Relaxed structures: P63/m Nb3Se4(10-10) on Fm-3m TiN(100)

3 cells of Nb3Se4(10-10) on 12 of TiN(100), with [1-21-3] along [01-5]; the film is strained by +5.0% and −2.2% in the plane and −1.0% along its normal. The learned potential PET-MAD placed the film on the substrate, for up to three pairs of terminations. DFT then relaxed up to 6 Å on each side of the interface, with the rest of the substrate held and the rest of the film rigid, and the same atoms of each slab alone.

The interface (72 N, 36 Nb, 48 Se and 72 Ti atoms), relaxed in r2SCAN+rVV10:
228
Lattice="5.9858 8.9787 0 -5.9858 8.9787 0 0 0 43.2" pbc="T T F"
N 0.001 2.993 7.358
N -2.992 5.985 7.358
N 0.001 5.985 7.358
N 2.994 5.985 7.358
N -5.984 8.978 7.358
N -2.991 8.978 7.358
N 0.001 8.978 7.358
N 2.994 8.978 7.358
N -2.992 11.971 7.358
N 0.001 11.971 7.358
N 2.994 11.971 7.358
N 0.001 14.964 7.358
Ti -1.496 4.487 7.541
Ti 1.496 4.487 7.541
Ti -4.489 7.48 7.541
Ti -1.496 7.48 7.541
Ti 1.496 7.48 7.541
Ti 4.489 7.48 7.541
Ti -4.489 10.473 7.541
Ti -1.496 10.473 7.541
Ti 1.497 10.473 7.541
Ti 4.489 10.473 7.541
Ti -1.496 13.466 7.541
Ti 1.496 13.466 7.541
Ti -0.002 2.991 9.542
N -1.497 4.488 9.521
N 1.496 4.488 9.521
Ti -2.995 5.984 9.542
Ti -0.002 5.984 9.542
Ti 2.991 5.984 9.542
N -4.49 7.48 9.521
N -1.497 7.481 9.521
N 1.496 7.481 9.521
N 4.489 7.481 9.521
Ti -2.995 8.977 9.542
Ti -0.002 8.977 9.542
Ti 2.991 8.977 9.542
Ti 5.984 8.977 9.542
N -4.49 10.473 9.521
N -1.497 10.473 9.521
N 1.496 10.473 9.521
N 4.489 10.473 9.521
Ti -2.995 11.969 9.542
Ti -0.002 11.969 9.542
Ti 2.991 11.969 9.542
N -1.497 13.466 9.521
N 1.496 13.466 9.521
Ti -0.002 14.962 9.542
Ti -1.499 4.489 11.622
Ti 1.494 4.489 11.622
Ti -4.492 7.482 11.622
Ti -1.499 7.482 11.622
Ti 1.494 7.482 11.622
Ti 4.487 7.482 11.622
Ti -4.492 10.475 11.622
Ti -1.499 10.475 11.622
Ti 1.494 10.475 11.622
Ti 4.487 10.475 11.622
Ti -1.499 13.468 11.622
Ti 1.494 13.468 11.622
N -0.001 2.992 11.651
N -2.993 5.984 11.651
N -0.001 5.984 11.651
N 2.992 5.984 11.651
N -2.993 8.977 11.651
N -0.001 8.977 11.651
N 2.992 8.977 11.651
N 5.985 8.977 11.651
N -2.993 11.97 11.651
N -0.001 11.97 11.651
N 2.992 11.97 11.651
N -0.001 14.963 11.651
N -1.498 4.487 13.718
N 1.495 4.488 13.746
Ti 2.986 5.983 13.748
N -4.495 7.477 13.717
N -1.498 7.48 13.731
N 1.492 7.479 13.745
N 4.484 7.483 13.722
N -4.493 10.47 13.72
N -1.5 10.474 13.732
N 1.492 10.476 13.713
N 4.487 10.474 13.717
Ti -0.003 11.975 13.742
N -1.5 13.47 13.722
N 1.493 13.468 13.713
Ti 0.001 0.006 13.766
Ti -0.002 2.993 13.775
Ti -2.989 5.987 13.771
Ti -0.004 5.982 13.768
Ti -2.996 8.968 13.773
Ti -0.007 8.975 13.759
Ti 2.989 8.973 13.76
Ti -3 11.966 13.754
Ti 2.995 11.973 13.77
Ti -0.005 14.97 13.765
Ti -1.5 4.484 15.819
Ti -4.484 7.477 15.816
Ti 4.441 7.478 15.839
N -0.005 8.985 15.841
Ti -4.476 10.469 15.825
Ti 1.495 10.481 15.812
Ti 4.459 10.45 15.82
N -2.998 11.972 15.848
Ti -1.511 13.457 15.834
Ti 1.481 13.467 15.82
N -0.001 2.981 15.871
Ti 1.524 4.505 15.903
N -2.992 5.978 15.868
N 0.007 5.977 15.877
N 2.982 5.989 15.884
Ti -1.477 7.469 15.855
Ti 1.491 7.492 15.894
N -2.988 8.972 15.865
N 2.973 8.981 15.88
N 5.975 8.969 15.86
Ti -1.503 10.491 15.869
N -0.003 11.981 15.857
N 2.988 11.974 15.859
N -0.008 14.97 15.863
Ti -0.042 2.912 17.848
Ti -3.001 5.959 17.848
Ti 5.97 8.97 17.832
Ti -0.004 9.088 17.832
Ti 2.984 11.98 17.834
Ti -0.042 5.882 17.893
N 4.489 7.531 17.93
Ti -3.047 8.882 17.853
N 1.486 10.507 17.905
Ti -3.015 11.935 17.857
N -1.467 13.479 17.874
N 1.512 13.49 17.943
Ti 0.004 14.977 17.855
N -1.508 4.46 17.985
Ti 3.071 6.029 17.98
N -1.475 7.443 18.042
N -4.495 7.466 17.999
N 1.423 7.515 18.019
Ti 2.984 9.023 17.954
N -4.509 10.435 17.958
N -1.523 10.483 18.032
N 4.483 10.475 17.989
Ti 0.034 12.04 17.956
N 1.512 4.457 18.087
Nb 0.318 7.593 20.084
Nb 2.039 4.495 20.185
Nb -1.762 10.588 20.168
Se -1.815 14.897 20.549
Se 2.449 8.991 20.649
Se 0.31 12.021 20.619
Se -0.022 5.336 21.41
Se -1.869 8.3 21.38
Se -3.908 11.236 21.465
Nb 0.298 9.726 21.905
Nb 2.181 6.768 21.995
Nb -1.809 12.763 21.98
Se 0.06 14.192 23.446
Se 4.074 8.184 23.457
Se 2.081 11.196 23.457
Se -0.486 2.627 23.906
Se 2.626 4.851 23.889
Se -2.505 5.618 23.913
Se 0.645 7.869 23.888
Se -4.484 8.6 23.906
Se -1.316 10.833 23.86
Nb 0.001 5.171 24.278
Nb -1.977 8.148 24.277
Nb -3.961 11.126 24.275
Nb 3.573 10.039 25.218
Nb 1.562 13.048 25.216
Nb -0.422 16.027 25.226
Nb 2.736 7.158 25.435
Nb 0.74 10.151 25.435
Nb -1.255 13.144 25.435
Nb 0.281 3.074 26.364
Nb -1.715 6.067 26.364
Nb -3.71 9.06 26.364
Se 0.799 5.619 26.711
Se -1.197 8.612 26.711
Se -3.192 11.605 26.711
Se 5.636 9.346 26.758
Se 3.64 12.339 26.758
Se 1.645 15.332 26.758
Se 2.25 9.01 27.206
Se 0.255 12.003 27.206
Se -1.74 14.996 27.206
Nb 4.106 10.439 28.706
Nb 2.111 13.432 28.706
Nb 0.115 16.425 28.706
Se 0.193 2.961 29.142
Se -1.802 5.954 29.142
Se -3.798 8.947 29.142
Se 4.093 8.248 30.129
Se 2.098 11.241 30.129
Se 0.102 14.234 30.129
Nb 0.18 0.771 30.567
Nb -1.815 3.764 30.567
Nb -3.81 6.757 30.567
Se -0.021 5.157 32.17
Se -2.016 8.15 32.17
Se -4.012 11.143 32.17
Se 3.388 5.538 32.41
Se 1.393 8.531 32.41
Se -0.603 11.524 32.41
Se 4.569 10.805 32.511
Se 2.574 13.798 32.511
Se 0.579 16.791 32.511
Nb 3.933 8.084 32.825
Nb 1.938 11.077 32.825
Nb -0.057 14.07 32.825
Nb 1.492 4.022 33.941
Nb -0.503 7.015 33.941
Nb -2.498 10.008 33.941
Nb 0.62 1.107 34.094
Nb -1.375 4.1 34.094
Nb -3.371 7.093 34.094
Nb 2.082 8.956 34.794
Nb 0.086 11.949 34.794
Nb -1.909 14.942 34.794
Se 4.567 8.48 35.349
Se 2.572 11.473 35.349
Se 0.576 14.466 35.349
Se 1.58 6.368 35.537
Se -0.415 9.361 35.537
Se -2.41 12.354 35.537
Se 0.126 2.946 35.836
Se -1.869 5.939 35.836
Se -3.864 8.932 35.836

The strained slab of P63/m Nb3Se4(10-10) alone (36 Nb and 48 Se atoms), relaxed in r2SCAN+rVV10:
84
Lattice="5.9858 8.9787 0 -5.9858 8.9787 0 0 0 28.8" pbc="T T F"
Nb 2.185 4.552 6.571
Nb 0.189 7.545 6.57
Nb -1.806 10.539 6.57
Se 2.219 8.95 6.733
Se 0.224 11.942 6.733
Se -1.772 14.935 6.736
Se 0.046 5.269 7.814
Se -1.948 8.262 7.813
Se -3.944 11.254 7.813
Nb 2.197 6.774 8.226
Nb 0.203 9.766 8.226
Nb -1.792 12.757 8.226
Se 4.043 8.194 9.779
Se 2.047 11.187 9.779
Se 0.052 14.179 9.779
Se 2.635 4.857 10.233
Se 0.64 7.85 10.233
Se -1.355 10.843 10.233
Se -0.509 2.617 10.269
Se -2.504 5.609 10.268
Se -4.499 8.603 10.268
Nb 0.003 5.148 10.641
Nb -1.992 8.141 10.641
Nb -3.988 11.134 10.641
Nb 3.55 10.044 11.553
Nb 1.555 13.037 11.553
Nb -0.44 16.03 11.553
Nb 2.724 7.168 11.789
Nb 0.729 10.161 11.789
Nb -1.267 13.154 11.789
Nb 0.269 3.084 12.718
Nb -1.726 6.077 12.718
Nb -3.722 9.07 12.718
Se 0.787 5.629 13.066
Se -1.208 8.622 13.066
Se 5.624 9.357 13.112
Se -3.203 11.615 13.066
Se 3.629 12.35 13.112
Se 1.633 15.342 13.112
Se 2.239 9.021 13.56
Se 0.244 12.014 13.56
Se -1.752 15.006 13.56
Nb 4.094 10.45 15.06
Nb 2.099 13.443 15.06
Nb 0.104 16.435 15.06
Se 0.181 2.972 15.497
Se -1.814 5.964 15.497
Se -3.809 8.957 15.497
Se 4.081 8.259 16.483
Se 2.086 11.252 16.483
Se 0.091 14.245 16.483
Nb 0.169 0.782 16.921
Nb -1.826 3.774 16.921
Nb -3.822 6.767 16.921
Se -0.033 5.167 18.524
Se -2.028 8.16 18.524
Se -4.023 11.153 18.524
Se 3.376 5.548 18.764
Se 1.381 8.541 18.764
Se -0.615 11.534 18.764
Se 4.558 10.815 18.865
Se 2.562 13.808 18.865
Se 0.567 16.801 18.865
Nb 3.922 8.095 19.179
Nb 1.927 11.088 19.179
Nb -0.069 14.08 19.179
Nb 1.481 4.032 20.296
Nb -0.515 7.025 20.296
Nb -2.51 10.018 20.296
Nb 0.608 1.117 20.449
Nb -1.387 4.11 20.449
Nb -3.382 7.103 20.449
Nb 2.07 8.966 21.148
Nb 0.075 11.959 21.148
Nb -1.921 14.952 21.148
Se 4.555 8.491 21.703
Se 2.56 11.483 21.703
Se 0.565 14.476 21.703
Se 1.568 6.378 21.891
Se -0.427 9.371 21.891
Se -2.422 12.364 21.891
Se 0.114 2.957 22.19
Se -1.881 5.949 22.19
Se -3.876 8.942 22.19

The interface (72 N, 36 Nb, 48 Se and 72 Ti atoms), relaxed in r2SCAN+rVV10:
228
Lattice="5.9858 8.9787 0 -5.9858 8.9787 0 0 0 43.2" pbc="T T F"
N 0.001 2.993 7.232
N -2.992 5.985 7.232
N 0.001 5.985 7.232
N 2.994 5.985 7.232
N -5.984 8.978 7.232
N -2.991 8.978 7.232
N 0.001 8.978 7.232
N 2.994 8.978 7.232
N -2.992 11.971 7.232
N 0.001 11.971 7.232
N 2.994 11.971 7.232
N 0.001 14.964 7.232
Ti -1.496 4.487 7.415
Ti 1.496 4.487 7.415
Ti -4.489 7.48 7.415
Ti -1.496 7.48 7.415
Ti 1.496 7.48 7.415
Ti 4.489 7.48 7.415
Ti -4.489 10.473 7.415
Ti -1.496 10.473 7.415
Ti 1.497 10.473 7.415
Ti 4.489 10.473 7.415
Ti -1.496 13.466 7.415
Ti 1.496 13.466 7.415
Ti -0.002 2.991 9.415
N -1.497 4.488 9.395
N 1.496 4.488 9.395
Ti -2.995 5.984 9.415
Ti -0.002 5.984 9.415
Ti 2.991 5.984 9.415
N -4.49 7.48 9.395
N -1.497 7.481 9.395
N 1.496 7.481 9.395
N 4.489 7.481 9.395
Ti -2.995 8.977 9.415
Ti -0.002 8.977 9.415
Ti 2.991 8.977 9.415
Ti 5.984 8.977 9.415
N -4.49 10.473 9.395
N -1.497 10.473 9.395
N 1.496 10.473 9.395
N 4.489 10.473 9.395
Ti -2.995 11.969 9.415
Ti -0.002 11.969 9.415
Ti 2.991 11.969 9.415
N -1.497 13.466 9.395
N 1.496 13.466 9.395
Ti -0.002 14.962 9.415
N -0.001 2.992 11.525
Ti -1.499 4.489 11.496
Ti 1.494 4.489 11.496
N -2.993 5.984 11.525
N -0.001 5.984 11.525
N 2.992 5.984 11.525
Ti -4.492 7.482 11.496
Ti -1.499 7.482 11.496
Ti 1.494 7.482 11.496
Ti 4.487 7.482 11.496
N -2.993 8.977 11.525
N -0.001 8.977 11.525
N 2.992 8.977 11.525
N 5.985 8.977 11.525
Ti -4.492 10.475 11.496
Ti -1.499 10.475 11.496
Ti 1.494 10.475 11.496
Ti 4.487 10.475 11.496
N -2.993 11.97 11.525
N -0.001 11.97 11.525
N 2.992 11.97 11.525
Ti -1.499 13.468 11.496
Ti 1.494 13.468 11.496
N -0.001 14.963 11.525
Ti 0 0.005 13.638
Ti 0 2.998 13.642
N -1.498 4.492 13.593
N 1.496 4.489 13.594
Ti -2.992 5.991 13.645
Ti 0 5.987 13.643
Ti 2.99 5.982 13.636
N -4.492 7.484 13.596
N -1.499 7.483 13.593
N 1.495 7.482 13.595
N 4.487 7.482 13.598
Ti -2.995 8.984 13.638
Ti -0.006 8.977 13.643
Ti 2.988 8.975 13.643
N -4.492 10.477 13.594
N -1.499 10.475 13.594
N 1.494 10.473 13.595
N 4.486 10.476 13.595
Ti -2.996 11.971 13.645
Ti -0.004 11.967 13.634
Ti 2.992 11.973 13.632
N -1.498 13.467 13.596
N 1.495 13.469 13.595
Ti -0.001 14.964 13.637
Ti -1.51 4.478 15.707
Ti 1.497 4.503 15.71
N -0.005 5.989 15.748
Ti -4.507 7.491 15.716
Ti -1.505 7.494 15.708
Ti 1.512 7.471 15.714
Ti 4.493 7.475 15.724
N 0.002 8.978 15.748
Ti -4.51 10.467 15.708
Ti -1.489 10.477 15.711
Ti 1.5 10.492 15.712
Ti 4.48 10.476 15.717
N -2.994 11.973 15.746
N 2.989 11.973 15.736
Ti -1.478 13.479 15.715
Ti 1.484 13.456 15.716
N -0.005 2.998 15.755
N -3 5.989 15.752
N 3 5.983 15.758
N -3.001 8.985 15.755
N 2.991 8.978 15.763
N 5.974 8.981 15.753
N -0.001 11.97 15.758
N 0.004 14.967 15.755
Ti -2.982 6.002 17.745
Ti -0.014 5.993 17.738
Ti 0.01 8.974 17.738
Ti -2.999 11.969 17.714
Ti 0.009 3.015 17.769
N -1.494 4.507 17.82
N 1.502 4.494 17.822
Ti 3.02 5.964 17.816
N -4.484 7.514 17.801
N -1.502 7.496 17.819
N 1.491 7.46 17.815
N 4.483 7.47 17.81
Ti -3.009 8.998 17.782
Ti 2.96 8.967 17.779
Ti 5.953 8.997 17.798
N -4.506 10.492 17.825
N -1.508 10.469 17.819
N 1.488 10.472 17.812
N 4.476 10.498 17.791
Ti -0.017 11.954 17.821
Ti 2.99 11.976 17.796
N -1.481 13.455 17.816
N 1.503 13.459 17.792
Ti 0.028 14.962 17.801
Se 5.132 9.096 20.443
Se 3.053 12.054 20.439
Se 0.961 15.05 20.412
Se 3.561 5.665 20.652
Se 1.647 8.698 20.683
Se -0.368 11.659 20.655
Se 0.58 3.497 20.773
Se -1.415 6.495 20.816
Se -3.372 9.48 20.759
Nb -0.891 9.008 21.347
Nb -2.915 12.012 21.341
Nb 1.076 6.026 21.35
Nb 2.505 13.906 22.136
Nb 4.56 10.905 22.162
Nb 0.564 16.861 22.181
Nb 3.7 7.972 22.301
Nb 1.682 10.966 22.315
Nb -0.34 13.956 22.323
Nb 1.255 3.927 23.327
Nb -0.719 6.925 23.334
Nb -2.71 9.894 23.321
Se 0.637 1.202 23.688
Se -1.389 4.2 23.682
Se -3.362 7.178 23.694
Se -2.207 12.442 23.748
Se 1.8 6.467 23.752
Se -0.19 9.462 23.759
Se 3.201 9.822 24.08
Se 1.188 12.824 24.084
Se -0.814 15.806 24.099
Nb -0.961 2.271 25.621
Nb -2.956 5.264 25.621
Nb -4.952 8.257 25.621
Se 1.112 3.772 26.058
Se -0.884 6.765 26.058
Se -2.879 9.758 26.058
Se 5.012 9.059 27.044
Se 3.016 12.052 27.044
Se 1.021 15.045 27.044
Nb -0.896 4.575 27.482
Nb -2.891 7.568 27.482
Nb -4.887 10.561 27.482
Se 0.965 6.004 28.98
Se -1.031 8.997 28.98
Se -3.026 11.989 28.98
Se -0.43 2.676 29.426
Se -2.425 5.669 29.426
Se -4.42 8.662 29.426
Se 2.413 9.394 29.474
Se 0.418 12.387 29.474
Se -1.578 15.38 29.474
Nb 4.927 8.944 29.822
Nb 2.932 11.937 29.822
Nb 0.937 14.93 29.822
Nb 2.473 4.866 30.751
Nb 0.477 7.859 30.751
Nb -1.518 10.852 30.751
Nb -0.341 5.01 30.983
Nb -2.337 8.003 30.983
Nb -4.332 10.996 30.983
Nb 3.197 9.888 31.894
Nb 1.202 12.88 31.894
Nb -0.794 15.873 31.894
Se -0.275 0.454 32.239
Se -2.27 3.447 32.239
Se -4.265 6.44 32.239
Se 2.564 7.184 32.302
Se 0.569 10.177 32.302
Se -1.426 13.17 32.302
Se 1.163 3.868 32.755
Se -0.832 6.86 32.755
Se -2.828 9.853 32.755
Nb 3.012 5.284 34.267
Nb 1.017 8.277 34.267
Nb -0.979 11.27 34.267
Se 3.174 9.778 34.702
Se 1.179 12.771 34.702
Se -0.816 15.764 34.702
Se 0.991 6.096 35.761
Se -1.004 9.089 35.761
Se -2.999 12.081 35.761
Nb 3.018 7.495 35.926
Nb 1.023 10.488 35.926
Nb -0.972 13.48 35.926

The strained slab of P63/m Nb3Se4(10-10) alone (36 Nb and 48 Se atoms), relaxed in r2SCAN+rVV10:
84
Lattice="5.9858 8.9787 0 -5.9858 8.9787 0 0 0 28.8" pbc="T T F"
Se 5.061 9.091 6.668
Se 3.065 12.084 6.668
Se 1.07 15.076 6.668
Se 3.634 5.668 6.936
Se 1.639 8.661 6.936
Se -0.357 11.654 6.936
Se 0.639 3.553 7.088
Se -1.356 6.546 7.088
Se -3.352 9.539 7.088
Nb 1.129 6.069 7.639
Nb -0.866 9.062 7.639
Nb -2.861 12.055 7.639
Nb 4.578 10.954 8.391
Nb 2.583 13.947 8.391
Nb 0.587 16.939 8.391
Nb 3.686 7.966 8.544
Nb 1.691 10.959 8.544
Nb -0.304 13.951 8.544
Nb 1.286 3.949 9.612
Nb -0.709 6.942 9.612
Nb -2.705 9.935 9.612
Se 0.638 1.228 9.943
Se -1.357 4.22 9.943
Se -3.352 7.213 9.943
Se 1.81 6.481 10.061
Se -0.185 9.474 10.061
Se -2.18 12.467 10.061
Se 3.222 9.839 10.298
Se 1.227 12.832 10.298
Se -0.769 15.825 10.298
Nb -0.97 2.279 11.884
Nb -2.966 5.272 11.884
Nb -4.961 8.265 11.884
Se 1.102 3.78 12.32
Se -0.893 6.772 12.32
Se -2.888 9.765 12.32
Se 5.003 9.067 13.307
Se 3.007 12.06 13.307
Se 1.012 15.052 13.307
Nb -0.905 4.582 13.745
Nb -2.901 7.575 13.745
Nb -4.896 10.568 13.745
Se 0.955 6.011 15.242
Se -1.04 9.004 15.242
Se -3.035 11.997 15.242
Se -0.439 2.684 15.689
Se -2.434 5.676 15.689
Se -4.43 8.669 15.689
Se 2.404 9.402 15.737
Se 0.408 12.395 15.737
Se -1.587 15.388 15.737
Nb 4.918 8.952 16.084
Nb 2.923 11.945 16.084
Nb 0.927 14.938 16.084
Nb 2.463 4.874 17.014
Nb 0.468 7.867 17.014
Nb -1.527 10.86 17.014
Nb -0.351 5.018 17.246
Nb -2.346 8.01 17.246
Nb -4.341 11.003 17.246
Nb 3.188 9.895 18.157
Nb 1.192 12.888 18.157
Nb -0.803 15.881 18.157
Se -0.284 0.462 18.502
Se -2.279 3.455 18.502
Se -4.275 6.447 18.502
Se 2.555 7.192 18.565
Se 0.56 10.185 18.565
Se -1.436 13.178 18.565
Se 1.154 3.875 19.017
Se -0.842 6.868 19.017
Se -2.837 9.861 19.017
Nb 3.003 5.292 20.53
Nb 1.007 8.284 20.53
Nb -0.988 11.277 20.53
Se 3.165 9.786 20.965
Se 1.17 12.779 20.965
Se -0.826 15.772 20.965
Se 0.982 6.103 22.023
Se -1.013 9.096 22.023
Se -3.009 12.089 22.023
Nb 3.009 7.502 22.189
Nb 1.014 10.495 22.189
Nb -0.981 13.488 22.189
